Relaxed structures from a DFT study of the reaction H2(g) + CH3* → H* + CH4(g) (exchange with a surface group; the molecule's H atom bonds to the surface group's C atom, and the rest of the molecule stays on the surface) at a surface In atom on otherwise clean InP(001)-2×4 with mixed dimers

They can include metastable forms and reference structures, such as a clean host or a free molecule. Learned potentials proposed many of the starting structures, and made any amorphous part.

A slab (CH30In50P50), relaxed in r2SCAN+rVV10 with the first 56 atoms held:
131
Lattice="16.6476 0 0 0 16.6476 0 0 0 27.5" pbc="T T F"
H 0.994 0 6
H 3.168 0 6
H 7.33 0 6
H 9.317 0 6
H 11.492 0 6
H 15.654 0 6
H 3.168 4.162 6
H 5.155 4.162 6
H 7.33 4.162 6
H 11.492 4.162 6
H 13.479 4.162 6
H 15.654 4.162 6
H 0.994 8.324 6
H 3.168 8.324 6
H 7.33 8.324 6
H 9.317 8.324 6
H 11.492 8.324 6
H 15.654 8.324 6
H 3.168 12.486 6
H 5.155 12.486 6
H 7.33 12.486 6
H 11.492 12.486 6
H 13.479 12.486 6
H 15.654 12.486 6
P 2.081 0 6.929
P 6.243 0 6.929
P 10.405 0 6.929
P 14.567 0 6.929
P 2.081 4.162 6.929
P 6.243 4.162 6.929
P 10.405 4.162 6.929
P 14.567 4.162 6.929
P 2.081 8.324 6.929
P 6.243 8.324 6.929
P 10.405 8.324 6.929
P 14.567 8.324 6.929
P 2.081 12.486 6.929
P 6.243 12.486 6.929
P 10.405 12.486 6.929
P 14.567 12.486 6.929
In 2.081 2.081 8.4
In 6.243 2.081 8.4
In 10.405 2.081 8.4
In 14.567 2.081 8.4
In 2.081 6.243 8.4
In 6.243 6.243 8.4
In 10.405 6.243 8.4
In 14.567 6.243 8.4
In 2.081 10.405 8.4
In 6.243 10.405 8.4
In 10.405 10.405 8.4
In 14.567 10.405 8.4
In 2.081 14.567 8.4
In 6.243 14.567 8.4
In 10.405 14.567 8.4
In 14.567 14.567 8.4
P 4.173 2.076 9.849
P 12.514 2.073 9.848
P 8.342 6.196 9.83
P 8.342 14.519 9.833
P 0.023 2.122 9.93
P 8.344 2.141 9.865
P 0.023 6.203 9.947
P 4.172 6.247 9.852
P 12.516 6.252 9.853
P 0.022 10.43 9.927
P 4.173 10.389 9.854
P 12.515 10.383 9.855
P 8.343 10.465 9.867
P 0.023 14.534 9.943
P 4.171 14.579 9.859
P 12.516 14.587 9.859
In 8.375 8.312 11.241
In 8.377 16.637 11.24
In 4.224 0.014 11.303
In 12.642 0.018 11.31
In 4.207 4.157 11.333
In 12.515 4.157 11.324
In 4.223 8.316 11.305
In 12.638 8.315 11.314
In 4.216 12.478 11.319
In 12.5 12.48 11.309
In 0.049 0.014 11.417
In 8.41 4.194 11.391
In 0.049 8.325 11.426
In 8.409 12.517 11.39
In 0.09 4.152 11.522
In 0.091 12.47 11.483
P 6.319 8.229 12.706
P 10.483 8.231 12.655
P 6.318 16.583 12.713
P 10.489 16.59 12.659
P 6.316 4.225 12.829
P 6.315 12.551 12.83
P 2.179 0.063 12.929
P 10.458 4.225 12.871
P 2.184 8.318 12.932
P 14.565 12.445 12.932
P 10.453 12.553 12.872
P 14.627 0.06 12.991
P 2.218 4.133 13.015
P 14.549 4.129 12.955
P 14.623 8.316 12.997
P 2.199 12.445 12.995
In 3.219 14.607 13.943
In 13.56 14.586 13.945
In 13.449 6.227 14.03
In 3.337 6.25 14.027
In 13.431 10.368 14.048
In 3.436 2.071 14.114
In 13.346 2.087 14.117
In 3.352 10.347 14.052
In 6.295 10.34 14.112
In 10.485 10.318 14.105
In 6.461 2.04 14.164
In 10.316 2.016 14.158
In 10.742 14.643 14.437
In 6.227 6.285 14.475
In 10.552 6.317 14.464
In 6.032 14.606 14.45
P 8.39 9.73 15.529
In 8.38 15.794 15.475
P 8.39 1.681 15.818
In 8.391 7.068 16.14
H 1.701 8.035 16.666
H 8.406 10.544 16.69
H 2.341 7.903 17.021
C 8.393 6.989 18.311
H 8.333 5.948 18.629
H 9.31 7.43 18.699
H 7.536 7.534 18.705

A slab (CH30In50P50), relaxed in r2SCAN+rVV10 with the first 56 atoms held:
131
Lattice="16.6476 0 0 0 16.6476 0 0 0 27.5" pbc="T T F"
H 0.994 0 6
H 3.168 0 6
H 7.33 0 6
H 9.317 0 6
H 11.492 0 6
H 15.654 0 6
H 3.168 4.162 6
H 5.155 4.162 6
H 7.33 4.162 6
H 11.492 4.162 6
H 13.479 4.162 6
H 15.654 4.162 6
H 0.994 8.324 6
H 3.168 8.324 6
H 7.33 8.324 6
H 9.317 8.324 6
H 11.492 8.324 6
H 15.654 8.324 6
H 3.168 12.486 6
H 5.155 12.486 6
H 7.33 12.486 6
H 11.492 12.486 6
H 13.479 12.486 6
H 15.654 12.486 6
P 2.081 0 6.929
P 6.243 0 6.929
P 10.405 0 6.929
P 14.567 0 6.929
P 2.081 4.162 6.929
P 6.243 4.162 6.929
P 10.405 4.162 6.929
P 14.567 4.162 6.929
P 2.081 8.324 6.929
P 6.243 8.324 6.929
P 10.405 8.324 6.929
P 14.567 8.324 6.929
P 2.081 12.486 6.929
P 6.243 12.486 6.929
P 10.405 12.486 6.929
P 14.567 12.486 6.929
In 2.081 2.081 8.4
In 6.243 2.081 8.4
In 10.405 2.081 8.4
In 14.567 2.081 8.4
In 2.081 6.243 8.4
In 6.243 6.243 8.4
In 10.405 6.243 8.4
In 14.567 6.243 8.4
In 2.081 10.405 8.4
In 6.243 10.405 8.4
In 10.405 10.405 8.4
In 14.567 10.405 8.4
In 2.081 14.567 8.4
In 6.243 14.567 8.4
In 10.405 14.567 8.4
In 14.567 14.567 8.4
P 4.173 2.076 9.849
P 12.514 2.073 9.848
P 8.342 6.195 9.831
P 8.342 14.52 9.833
P 0.023 2.122 9.93
P 8.343 2.141 9.866
P 0.023 6.203 9.947
P 4.171 6.247 9.852
P 12.515 6.252 9.853
P 0.022 10.43 9.927
P 4.173 10.386 9.855
P 12.515 10.384 9.854
P 8.343 10.466 9.867
P 0.023 14.534 9.943
P 4.171 14.58 9.858
P 12.516 14.588 9.859
In 8.375 8.313 11.24
In 8.376 16.638 11.24
In 4.223 0.014 11.303
In 12.64 0.019 11.31
In 4.206 4.157 11.332
In 12.514 4.157 11.325
In 4.224 8.314 11.308
In 12.639 8.316 11.311
In 4.216 12.478 11.316
In 12.5 12.481 11.308
In 0.047 0.015 11.417
In 8.41 4.194 11.393
In 0.05 8.325 11.426
In 8.41 12.518 11.39
In 0.09 4.152 11.522
In 0.09 12.47 11.483
P 6.321 8.226 12.708
P 10.484 8.235 12.65
P 6.316 16.582 12.713
P 10.488 16.591 12.66
P 6.314 4.223 12.83
P 6.314 12.55 12.828
P 2.178 0.062 12.929
P 10.457 4.227 12.873
P 2.183 8.316 12.937
P 14.564 12.444 12.932
P 10.455 12.554 12.872
P 14.626 0.061 12.992
P 2.218 4.134 13.014
P 14.549 4.129 12.956
P 14.623 8.315 12.995
P 2.199 12.447 12.994
In 3.22 14.606 13.945
In 13.562 14.586 13.945
In 3.337 6.249 14.034
In 13.452 6.227 14.031
In 3.349 10.349 14.047
In 13.431 10.366 14.049
In 3.433 2.07 14.111
In 13.345 2.087 14.119
In 6.293 10.34 14.112
In 10.484 10.319 14.103
In 6.454 2.038 14.166
In 10.317 2.017 14.16
In 6.034 14.603 14.449
In 10.745 14.643 14.437
In 6.235 6.281 14.479
In 10.558 6.323 14.461
P 8.389 9.73 15.527
In 8.383 15.791 15.475
P 8.387 1.678 15.818
In 8.402 7.069 16.14
H 8.407 10.544 16.688
H 10.332 3.717 17.429
H 10.806 4.274 17.571
C 8.413 7.005 18.311
H 8.425 5.966 18.641
H 7.521 7.495 18.699
H 9.299 7.513 18.691

A slab (H26In50P50), relaxed in r2SCAN+rVV10 with the first 56 atoms held:
126
Lattice="16.6476 0 0 0 16.6476 0 0 0 27.5" pbc="T T F"
H 0.994 0 6
H 3.168 0 6
H 7.33 0 6
H 9.317 0 6
H 11.492 0 6
H 15.654 0 6
H 3.168 4.162 6
H 5.155 4.162 6
H 7.33 4.162 6
H 11.492 4.162 6
H 13.479 4.162 6
H 15.654 4.162 6
H 0.994 8.324 6
H 3.168 8.324 6
H 7.33 8.324 6
H 9.317 8.324 6
H 11.492 8.324 6
H 15.654 8.324 6
H 3.168 12.486 6
H 5.155 12.486 6
H 7.33 12.486 6
H 11.492 12.486 6
H 13.479 12.486 6
H 15.654 12.486 6
P 2.081 0 6.929
P 6.243 0 6.929
P 10.405 0 6.929
P 14.567 0 6.929
P 2.081 4.162 6.929
P 6.243 4.162 6.929
P 10.405 4.162 6.929
P 14.567 4.162 6.929
P 2.081 8.324 6.929
P 6.243 8.324 6.929
P 10.405 8.324 6.929
P 14.567 8.324 6.929
P 2.081 12.486 6.929
P 6.243 12.486 6.929
P 10.405 12.486 6.929
P 14.567 12.486 6.929
In 2.081 2.081 8.4
In 6.243 2.081 8.4
In 10.405 2.081 8.4
In 14.567 2.081 8.4
In 2.081 6.243 8.4
In 6.243 6.243 8.4
In 10.405 6.243 8.4
In 14.567 6.243 8.4
In 2.081 10.405 8.4
In 6.243 10.405 8.4
In 10.405 10.405 8.4
In 14.567 10.405 8.4
In 2.081 14.567 8.4
In 6.243 14.567 8.4
In 10.405 14.567 8.4
In 14.567 14.567 8.4
P 4.174 2.076 9.848
P 12.514 2.074 9.849
P 8.342 6.196 9.831
P 8.342 14.52 9.833
P 0.023 2.123 9.931
P 8.344 2.14 9.864
P 0.022 6.202 9.946
P 4.171 6.248 9.852
P 12.515 6.252 9.853
P 0.023 10.43 9.927
P 4.173 10.389 9.854
P 12.515 10.384 9.856
P 8.343 10.466 9.867
P 0.023 14.534 9.943
P 4.171 14.58 9.859
P 12.516 14.589 9.858
In 8.374 8.313 11.24
In 8.377 16.638 11.24
In 4.227 0.015 11.303
In 12.64 0.02 11.311
In 4.206 4.156 11.332
In 12.514 4.157 11.326
In 4.221 8.317 11.304
In 12.64 8.315 11.312
In 4.216 12.48 11.32
In 12.501 12.484 11.307
In 0.048 0.015 11.416
In 8.409 4.193 11.391
In 0.05 8.324 11.426
In 8.41 12.518 11.389
In 0.088 4.153 11.524
In 0.093 12.471 11.483
P 6.317 8.229 12.703
P 10.484 8.233 12.651
P 6.318 16.582 12.715
P 10.488 16.59 12.66
P 6.315 4.221 12.829
P 6.318 12.55 12.828
P 2.18 0.064 12.926
P 10.454 4.224 12.872
P 2.183 8.315 12.936
P 14.567 12.448 12.931
P 10.454 12.555 12.87
P 14.627 0.06 12.989
P 2.218 4.136 13.013
P 14.548 4.131 12.957
P 14.623 8.316 12.995
P 2.2 12.45 12.997
In 3.223 14.611 13.946
In 3.337 6.249 14.033
In 13.451 6.229 14.031
In 3.348 10.35 14.047
In 13.433 10.37 14.041
In 13.563 14.586 13.95
In 3.433 2.07 14.116
In 13.346 2.087 14.12
In 6.29 10.34 14.111
In 10.49 10.319 14.1
In 6.456 2.038 14.17
In 10.315 2.016 14.161
In 10.746 14.643 14.438
In 6.23 6.283 14.469
In 10.559 6.319 14.457
In 6.037 14.603 14.451
P 8.392 9.727 15.519
In 8.385 15.795 15.476
P 8.388 1.681 15.82
In 8.396 7.078 16.11
H 8.408 10.527 16.688
H 8.394 7.043 17.839
